Relaxed structures from a DFT study of As on Rh's site at the top of the slip by 1/6[11-2] on (111) in Rh (Fm-3m)

They can include metastable forms and reference structures, such as a clean host or a free molecule. Learned potentials proposed many of the starting structures, and made any amorphous part.

A guest at one site (AsRh119), relaxed in r2SCAN with the slip held:
120
Lattice="8.0634 -4.6554 0 0 9.3109 0 -0.5913 1.2104 22.0072" pbc="T T T"
Rh 5.377 -1.553 1.066
Rh 1.345 0.776 1.065
Rh 4.032 0.776 1.067
Rh 6.718 0.776 1.066
Rh -0.002 3.105 1.068
Rh 2.688 3.103 1.066
Rh 5.377 3.105 1.069
Rh 1.344 5.432 1.066
Rh 4.031 5.432 1.065
Rh 6.72 5.43 1.065
Rh -0.001 7.759 1.064
Rh 2.688 7.758 1.069
Rh 4.031 -0.777 3.259
Rh 6.716 -0.775 3.266
Rh 0.001 1.553 3.256
Rh 2.689 1.553 3.265
Rh 5.376 1.553 3.261
Rh 1.343 3.88 3.259
Rh 4.033 3.88 3.26
Rh 6.721 3.88 3.265
Rh -0.001 6.207 3.26
Rh 2.687 6.205 3.265
Rh 5.376 6.206 3.26
Rh 1.344 8.534 3.255
Rh 5.38 -0.001 5.45
Rh 2.689 4.662 5.448
Rh -0.008 9.306 5.441
Rh 6.722 -2.333 5.456
Rh 2.689 0 5.453
Rh 1.344 2.328 5.453
Rh 4.033 2.327 5.458
Rh 6.718 2.325 5.463
Rh 0.002 4.656 5.458
Rh 5.373 4.655 5.462
Rh 1.342 6.988 5.456
Rh 4.033 6.985 5.457
Rh 5.385 -1.555 7.645
Rh 1.337 0.773 7.619
Rh -0.003 3.107 7.644
Rh 2.683 3.105 7.649
Rh 1.347 5.44 7.644
Rh 2.689 7.756 7.644
Rh 4.03 0.773 7.652
Rh 6.72 0.775 7.655
Rh 5.377 3.104 7.659
Rh 4.032 5.431 7.654
Rh 6.723 5.427 7.653
Rh -0.001 7.763 7.653
Rh 4.04 -0.823 9.813
Rh 6.709 -0.782 9.839
Rh 0.036 1.564 9.84
As 2.699 1.557 9.819
Rh 1.306 3.911 9.808
Rh 6.727 3.884 9.844
Rh -0.007 6.219 9.838
Rh 2.679 6.202 9.837
Rh 5.382 6.196 9.837
Rh 1.372 8.56 9.842
Rh 5.354 1.551 9.854
Rh 4.02 3.861 9.852
Rh 4.783 -1.89 12.113
Rh 7.462 -1.887 12.121
Rh 0.733 0.423 12.13
Rh 3.441 0.442 12.066
Rh 6.136 0.431 12.122
Rh 2.105 2.756 12.058
Rh 4.798 2.77 12.142
Rh 7.47 2.765 12.123
Rh 0.756 5.087 12.112
Rh 3.441 5.1 12.12
Rh 6.128 5.087 12.123
Rh 2.096 7.407 12.121
Rh 7.473 -3.44 14.303
Rh 3.437 -1.116 14.297
Rh 6.125 -1.117 14.301
Rh 2.099 1.213 14.282
Rh 4.783 1.209 14.301
Rh 7.471 1.21 14.3
Rh 0.753 3.534 14.295
Rh 3.437 3.535 14.3
Rh 6.133 3.542 14.311
Rh 2.095 5.862 14.3
Rh 4.784 5.866 14.3
Rh 0.758 8.193 14.303
Rh 6.127 -2.669 16.491
Rh 2.097 -0.34 16.489
Rh 4.784 -0.341 16.488
Rh 7.476 -0.344 16.485
Rh 0.755 1.986 16.489
Rh 3.439 1.985 16.485
Rh 6.127 1.986 16.492
Rh 2.097 4.313 16.488
Rh 4.783 4.315 16.492
Rh 7.472 4.314 16.491
Rh 0.753 6.64 16.491
Rh 3.439 6.646 16.485
Rh 4.783 -1.893 18.684
Rh 7.472 -1.893 18.684
Rh 0.753 0.435 18.685
Rh 3.441 0.435 18.684
Rh 6.131 0.432 18.684
Rh 2.098 2.762 18.684
Rh 4.782 2.762 18.684
Rh 7.471 2.762 18.684
Rh 0.752 5.089 18.685
Rh 3.441 5.092 18.684
Rh 6.127 5.089 18.685
Rh 2.096 7.419 18.685
Rh 7.472 -3.445 20.878
Rh 3.441 -1.117 20.88
Rh 6.13 -1.118 20.879
Rh 2.097 1.211 20.88
Rh 4.784 1.211 20.88
Rh 7.471 1.21 20.88
Rh 0.754 3.538 20.879
Rh 3.44 3.537 20.879
Rh 6.127 3.538 20.88
Rh 2.096 5.867 20.878
Rh 4.784 5.866 20.88
Rh 0.753 8.193 20.88

A guest at one site (AsRh119), relaxed in r2SCAN with the slip held:
120
Lattice="8.0634 -4.6554 0 0 9.3109 0 -0.5913 1.2104 22.0072" pbc="T T T"
Rh 5.372 -1.55 1.071
Rh 1.344 0.776 1.067
Rh 4.032 0.777 1.063
Rh 6.72 0.776 1.065
Rh -0.001 3.104 1.062
Rh 2.689 3.104 1.063
Rh 5.38 3.106 1.072
Rh 1.344 5.429 1.071
Rh 4.032 5.431 1.065
Rh 6.719 5.432 1.062
Rh 0 7.758 1.061
Rh 2.687 7.757 1.063
Rh 4.034 -0.777 3.255
Rh 6.725 -0.777 3.261
Rh 5.373 1.548 3.261
Rh 0.001 1.551 3.258
Rh 2.686 1.55 3.259
Rh 1.345 3.884 3.253
Rh 4.027 3.878 3.262
Rh 6.716 3.877 3.253
Rh -0.001 6.211 3.261
Rh 2.69 6.211 3.261
Rh 5.378 6.205 3.261
Rh 1.344 8.537 3.257
Rh 6.718 -2.327 5.455
Rh 2.685 0.001 5.456
Rh 5.379 -0.005 5.456
Rh 1.344 2.329 5.452
Rh 4.033 2.328 5.456
Rh 6.716 2.327 5.456
Rh 0.002 4.66 5.455
Rh 2.686 4.659 5.456
Rh 5.373 4.652 5.455
Rh 1.344 6.981 5.455
Rh 4.037 6.983 5.457
Rh 0 9.31 5.453
Rh 6.72 0.776 7.649
Rh -0.002 3.105 7.646
Rh 2.683 3.1 7.65
Rh 5.376 3.104 7.647
Rh 1.345 5.43 7.65
Rh 4.031 5.431 7.65
Rh 6.717 5.429 7.642
Rh -0.001 7.759 7.644
Rh 2.688 7.757 7.65
Rh 5.375 -1.55 7.65
As 1.357 0.784 7.691
Rh 4.029 0.773 7.652
Rh 4.03 -0.777 9.839
Rh 6.709 -0.777 9.831
Rh 0.002 1.544 9.83
Rh 2.702 1.56 9.848
Rh 5.38 1.559 9.834
Rh 1.341 3.879 9.837
Rh 4.04 3.88 9.834
Rh 6.719 3.88 9.831
Rh 0.002 6.201 9.833
Rh 2.682 6.201 9.833
Rh 5.372 6.213 9.832
Rh 1.338 8.537 9.835
Rh 4.784 -1.892 12.116
Rh 7.473 -1.891 12.116
Rh 0.756 0.439 12.111
Rh 3.439 0.432 12.121
Rh 6.127 0.437 12.113
Rh 2.094 2.762 12.121
Rh 4.778 2.76 12.118
Rh 7.473 2.763 12.108
Rh 0.752 5.09 12.117
Rh 3.442 5.086 12.113
Rh 6.13 5.09 12.108
Rh 2.101 7.414 12.118
Rh 7.472 -3.446 14.296
Rh 3.441 -1.119 14.304
Rh 6.129 -1.117 14.294
Rh 2.096 1.209 14.299
Rh 4.784 1.21 14.299
Rh 7.471 1.211 14.296
Rh 0.752 3.539 14.302
Rh 3.441 3.539 14.3
Rh 6.129 3.539 14.297
Rh 2.097 5.868 14.295
Rh 4.785 5.864 14.296
Rh 0.751 8.193 14.295
Rh 6.128 -2.669 16.487
Rh 2.097 -0.342 16.49
Rh 4.786 -0.342 16.49
Rh 7.472 -0.341 16.488
Rh 0.753 1.985 16.489
Rh 3.441 1.987 16.488
Rh 6.129 1.987 16.489
Rh 2.096 4.314 16.488
Rh 4.785 4.314 16.49
Rh 7.471 4.314 16.487
Rh 0.752 6.642 16.489
Rh 3.44 6.642 16.488
Rh 4.785 -1.893 18.684
Rh 7.472 -1.893 18.683
Rh 0.752 0.435 18.683
Rh 3.44 0.434 18.685
Rh 6.128 0.435 18.685
Rh 2.096 2.762 18.683
Rh 4.783 2.762 18.685
Rh 7.472 2.762 18.685
Rh 0.753 5.091 18.684
Rh 3.441 5.09 18.685
Rh 6.128 5.09 18.683
Rh 2.097 7.417 18.685
Rh 7.473 -3.445 20.878
Rh 3.441 -1.117 20.878
Rh 6.126 -1.116 20.88
Rh 2.095 1.211 20.878
Rh 4.785 1.21 20.878
Rh 7.473 1.21 20.879
Rh 0.753 3.538 20.878
Rh 3.442 3.538 20.881
Rh 6.127 3.538 20.878
Rh 2.096 5.866 20.878
Rh 4.785 5.865 20.878
Rh 0.753 8.192 20.88

A guest at one site (AsRh119), relaxed in r2SCAN with the slip held:
120
Lattice="8.0634 -4.6554 0 0 9.3109 0 -0.5913 1.2104 22.0072" pbc="T T T"
Rh 5.378 -1.555 1.066
Rh 1.344 0.777 1.061
Rh 4.034 0.774 1.059
Rh 6.724 0.775 1.067
Rh 0 3.103 1.061
Rh 2.687 3.102 1.062
Rh 5.374 3.1 1.066
Rh 1.344 5.437 1.057
Rh 4.027 5.43 1.067
Rh 6.716 5.429 1.057
Rh -0.002 7.763 1.066
Rh 2.69 7.763 1.067
Rh 4.037 -0.776 3.262
Rh 6.719 -0.775 3.26
Rh 5.379 1.547 3.263
Rh -0.002 1.551 3.253
Rh 2.687 1.552 3.256
Rh 1.344 3.882 3.252
Rh 4.033 3.879 3.26
Rh 6.715 3.88 3.261
Rh 0.002 6.212 3.262
Rh 2.686 6.211 3.261
Rh 5.373 6.203 3.261
Rh 1.344 8.533 3.26
Rh 6.721 -2.327 5.457
Rh 2.688 0.002 5.458
Rh 5.376 -0.001 5.458
As 1.337 2.324 5.457
Rh 4.032 2.329 5.458
Rh 6.72 2.328 5.458
Rh 0.001 4.654 5.455
Rh 2.689 4.655 5.456
Rh 5.375 4.655 5.457
Rh 1.344 6.983 5.458
Rh 4.032 6.983 5.457
Rh 0.001 9.313 5.458
Rh 5.373 -1.546 7.648
Rh 6.716 0.776 7.649
Rh 2.685 3.102 7.65
Rh 5.379 3.108 7.649
Rh 4.036 5.431 7.649
Rh 0.003 7.755 7.649
Rh 1.344 0.774 7.66
Rh 4.034 0.776 7.652
Rh 0 3.102 7.658
Rh 1.344 5.434 7.65
Rh 6.718 5.431 7.651
Rh 2.686 7.756 7.65
Rh 4.028 -0.776 9.833
Rh 6.723 -0.771 9.843
Rh -0.005 1.55 9.842
Rh 2.688 1.553 9.837
Rh 5.374 1.556 9.834
Rh 1.344 3.878 9.837
Rh 4.028 3.879 9.842
Rh 6.722 3.88 9.832
Rh -0.003 6.204 9.833
Rh 2.691 6.204 9.834
Rh 5.377 6.209 9.831
Rh 1.35 8.533 9.845
Rh 4.786 -1.894 12.112
Rh 7.473 -1.892 12.119
Rh 0.754 0.434 12.12
Rh 3.441 0.434 12.117
Rh 6.127 0.432 12.109
Rh 2.096 2.762 12.114
Rh 4.785 2.763 12.117
Rh 7.472 2.763 12.113
Rh 0.754 5.09 12.118
Rh 3.441 5.09 12.117
Rh 6.128 5.09 12.111
Rh 2.092 7.418 12.11
Rh 7.47 -3.446 14.298
Rh 3.439 -1.118 14.295
Rh 6.127 -1.117 14.297
Rh 2.098 1.211 14.299
Rh 4.785 1.211 14.298
Rh 7.471 1.209 14.294
Rh 0.754 3.538 14.299
Rh 3.441 3.538 14.297
Rh 6.129 3.539 14.297
Rh 2.097 5.866 14.296
Rh 4.785 5.866 14.298
Rh 0.753 8.194 14.299
Rh 6.128 -2.669 16.489
Rh 2.097 -0.342 16.489
Rh 4.785 -0.341 16.489
Rh 7.473 -0.341 16.487
Rh 0.752 1.986 16.487
Rh 3.44 1.987 16.49
Rh 6.129 1.986 16.488
Rh 2.096 4.314 16.488
Rh 4.784 4.314 16.489
Rh 7.472 4.313 16.49
Rh 0.752 6.642 16.488
Rh 3.44 6.642 16.488
Rh 4.784 -1.894 18.683
Rh 7.472 -1.893 18.683
Rh 0.753 0.433 18.685
Rh 3.441 0.434 18.684
Rh 6.126 0.436 18.685
Rh 2.096 2.763 18.682
Rh 4.785 2.762 18.683
Rh 7.473 2.763 18.683
Rh 0.753 5.09 18.683
Rh 3.442 5.091 18.686
Rh 6.127 5.09 18.683
Rh 2.096 7.418 18.682
Rh 7.472 -3.446 20.874
Rh 3.44 -1.118 20.878
Rh 6.128 -1.116 20.875
Rh 2.097 1.21 20.875
Rh 4.782 1.212 20.884
Rh 7.472 1.21 20.875
Rh 0.753 3.539 20.879
Rh 3.44 3.539 20.875
Rh 6.128 3.538 20.878
Rh 2.097 5.866 20.875
Rh 4.787 5.867 20.883
Rh 0.752 8.191 20.883

A guest at one site (AsRh119), relaxed in r2SCAN with the slip held:
120
Lattice="8.0634 -4.6554 0 0 9.3109 0 -0.5913 1.2104 22.0072" pbc="T T T"
Rh 5.381 -1.552 1.067
Rh 1.343 0.775 1.059
Rh 4.031 0.775 1.06
Rh 6.723 0.771 1.067
Rh -0.001 3.104 1.064
Rh 2.688 3.106 1.057
Rh 5.377 3.104 1.066
Rh 1.346 5.436 1.066
Rh 4.029 5.435 1.066
Rh 6.716 5.427 1.066
Rh -0.004 7.759 1.066
Rh 2.688 7.758 1.065
Rh 4.03 -0.774 3.264
Rh 6.719 -0.776 3.262
Rh -0.001 1.551 3.26
As 2.689 1.555 3.259
Rh 5.377 1.551 3.263
Rh 1.344 3.877 3.26
Rh 4.032 3.877 3.261
Rh 6.719 3.879 3.262
Rh 0.001 6.207 3.262
Rh 2.688 6.207 3.262
Rh 5.375 6.207 3.262
Rh 1.344 8.537 3.262
Rh 6.718 -2.323 5.458
Rh 2.688 -0.003 5.467
Rh 5.376 -0.001 5.46
Rh 1.345 2.328 5.464
Rh 4.032 2.327 5.466
Rh 6.722 2.332 5.458
Rh -0.006 4.656 5.457
Rh 2.687 4.657 5.458
Rh 5.38 4.656 5.458
Rh 1.346 6.981 5.458
Rh 4.03 6.979 5.458
Rh -0.001 9.311 5.459
Rh 5.371 -1.551 7.649
Rh 6.716 0.78 7.65
Rh 1.342 5.427 7.648
Rh 4.033 5.426 7.65
Rh 6.722 5.435 7.649
Rh 0.005 7.76 7.65
Rh 1.347 0.778 7.654
Rh 4.03 0.776 7.654
Rh -0.005 3.105 7.657
Rh 2.687 3.102 7.654
Rh 5.383 3.108 7.658
Rh 2.687 7.752 7.66
Rh 4.033 -0.776 9.837
Rh 6.723 -0.777 9.828
Rh 0 1.55 9.837
Rh 2.689 1.552 9.833
Rh 5.375 1.551 9.836
Rh 1.345 3.881 9.836
Rh 4.031 3.88 9.838
Rh 6.716 3.879 9.827
Rh 0 6.207 9.835
Rh 2.688 6.21 9.829
Rh 5.375 6.208 9.835
Rh 1.342 8.535 9.839
Rh 4.784 -1.893 12.115
Rh 7.471 -1.893 12.114
Rh 0.752 0.435 12.116
Rh 3.44 0.435 12.114
Rh 6.13 0.433 12.113
Rh 2.096 2.761 12.113
Rh 4.785 2.763 12.113
Rh 7.472 2.763 12.112
Rh 0.753 5.091 12.114
Rh 3.44 5.091 12.112
Rh 6.129 5.089 12.114
Rh 2.097 7.418 12.116
Rh 7.471 -3.445 14.297
Rh 3.44 -1.118 14.299
Rh 6.129 -1.117 14.298
Rh 2.096 1.21 14.296
Rh 4.784 1.21 14.297
Rh 7.471 1.211 14.297
Rh 0.753 3.539 14.296
Rh 3.44 3.538 14.295
Rh 6.128 3.538 14.297
Rh 2.097 5.866 14.296
Rh 4.786 5.866 14.298
Rh 0.753 8.193 14.298
Rh 6.128 -2.67 16.488
Rh 2.096 -0.343 16.49
Rh 4.786 -0.341 16.488
Rh 7.47 -0.341 16.489
Rh 0.754 1.986 16.487
Rh 3.439 1.987 16.487
Rh 6.128 1.986 16.488
Rh 2.097 4.314 16.487
Rh 4.786 4.314 16.49
Rh 7.471 4.314 16.487
Rh 0.753 6.642 16.487
Rh 3.44 6.642 16.487
Rh 4.784 -1.893 18.683
Rh 7.472 -1.893 18.68
Rh 0.752 0.433 18.679
Rh 3.439 0.434 18.679
Rh 6.127 0.436 18.688
Rh 2.096 2.763 18.683
Rh 4.785 2.763 18.68
Rh 7.472 2.762 18.683
Rh 0.752 5.09 18.68
Rh 3.441 5.09 18.68
Rh 6.131 5.091 18.687
Rh 2.097 7.415 18.688
Rh 7.467 -3.448 20.869
Rh 3.442 -1.113 20.879
Rh 6.131 -1.122 20.879
Rh 2.097 1.213 20.874
Rh 4.789 1.209 20.87
Rh 7.477 1.209 20.879
Rh 0.754 3.538 20.874
Rh 3.439 3.537 20.875
Rh 6.125 3.534 20.879
Rh 2.097 5.871 20.869
Rh 4.78 5.864 20.879
Rh 0.751 8.198 20.879

A guest at one site (AsRh119), relaxed in r2SCAN with the slip held:
120
Lattice="8.0634 -4.6554 0 0 9.3109 0 -0.5913 1.2104 22.0072" pbc="T T T"
Rh 5.376 -1.551 1.067
As 1.343 0.772 1.065
Rh 4.031 0.776 1.068
Rh 6.721 0.776 1.066
Rh 0 3.103 1.065
Rh 2.687 3.101 1.066
Rh 5.377 3.104 1.067
Rh 1.344 5.432 1.066
Rh 4.031 5.431 1.066
Rh 6.72 5.432 1.066
Rh 0.001 7.762 1.067
Rh 2.688 7.76 1.069
Rh 4.032 -0.777 3.264
Rh 6.713 -0.776 3.261
Rh 0.001 1.552 3.268
Rh 2.69 1.553 3.27
Rh 5.378 1.556 3.263
Rh 1.343 3.881 3.263
Rh 4.036 3.879 3.262
Rh 6.718 3.879 3.264
Rh 0.002 6.204 3.262
Rh 2.686 6.202 3.262
Rh 5.373 6.212 3.261
Rh 1.344 8.533 3.271
Rh 6.716 -2.326 5.466
Rh 2.687 0 5.463
Rh 5.373 0.003 5.458
Rh 1.344 2.326 5.463
Rh 4.035 2.33 5.467
Rh 6.724 2.329 5.458
Rh -0.002 4.652 5.457
Rh 2.69 4.651 5.458
Rh 5.379 4.659 5.457
Rh 1.344 6.977 5.467
Rh 4.027 6.984 5.458
Rh 0.001 9.312 5.463
Rh 5.378 -1.553 7.645
Rh 1.344 0.776 7.649
Rh 5.372 3.102 7.645
Rh 1.344 5.434 7.646
Rh 4.033 0.775 7.654
Rh 6.72 0.776 7.651
Rh 0.001 3.105 7.652
Rh 2.689 3.105 7.655
Rh 4.031 5.431 7.651
Rh 6.719 5.43 7.654
Rh -0.002 7.758 7.654
Rh 2.689 7.759 7.653
Rh 4.032 -0.779 9.832
Rh 6.719 -0.776 9.834
Rh 0.002 1.552 9.833
Rh 2.688 1.552 9.833
Rh 5.374 1.553 9.834
Rh 1.342 3.88 9.832
Rh 4.033 3.879 9.835
Rh 6.719 3.88 9.832
Rh 0.001 6.206 9.835
Rh 2.688 6.208 9.835
Rh 5.376 6.208 9.834
Rh 1.343 8.536 9.833
Rh 4.785 -1.893 12.113
Rh 7.472 -1.894 12.112
Rh 0.751 0.435 12.111
Rh 3.44 0.435 12.115
Rh 6.129 0.434 12.113
Rh 2.098 2.761 12.114
Rh 4.783 2.762 12.114
Rh 7.472 2.762 12.114
Rh 0.752 5.09 12.113
Rh 3.44 5.09 12.113
Rh 6.128 5.09 12.113
Rh 2.097 7.419 12.113
Rh 7.472 -3.445 14.295
Rh 3.441 -1.118 14.296
Rh 6.125 -1.116 14.298
Rh 2.096 1.211 14.296
Rh 4.785 1.21 14.296
Rh 7.473 1.211 14.296
Rh 0.753 3.537 14.295
Rh 3.443 3.54 14.299
Rh 6.127 3.538 14.295
Rh 2.096 5.866 14.295
Rh 4.784 5.865 14.296
Rh 0.752 8.191 14.298
Rh 6.129 -2.668 16.484
Rh 2.096 -0.342 16.484
Rh 4.782 -0.34 16.492
Rh 7.472 -0.341 16.484
Rh 0.752 1.986 16.488
Rh 3.44 1.987 16.484
Rh 6.128 1.986 16.487
Rh 2.097 4.314 16.484
Rh 4.786 4.315 16.492
Rh 7.473 4.313 16.483
Rh 0.753 6.639 16.492
Rh 3.44 6.642 16.487
Rh 4.787 -1.897 18.684
Rh 7.473 -1.894 18.679
Rh 0.752 0.436 18.679
Rh 3.445 0.432 18.675
Rh 6.133 0.434 18.684
Rh 2.095 2.76 18.679
Rh 4.782 2.759 18.684
Rh 7.471 2.767 18.684
Rh 0.752 5.096 18.674
Rh 3.436 5.089 18.684
Rh 6.123 5.087 18.674
Rh 2.099 7.422 18.685
Rh 7.472 -3.445 20.872
Rh 3.446 -1.118 20.879
Rh 6.127 -1.117 20.877
Rh 2.096 1.212 20.872
Rh 4.787 1.206 20.88
Rh 7.474 1.215 20.879
Rh 0.752 3.54 20.871
Rh 3.442 3.538 20.878
Rh 6.123 3.538 20.878
Rh 2.094 5.869 20.879
Rh 4.781 5.861 20.879
Rh 0.753 8.192 20.878
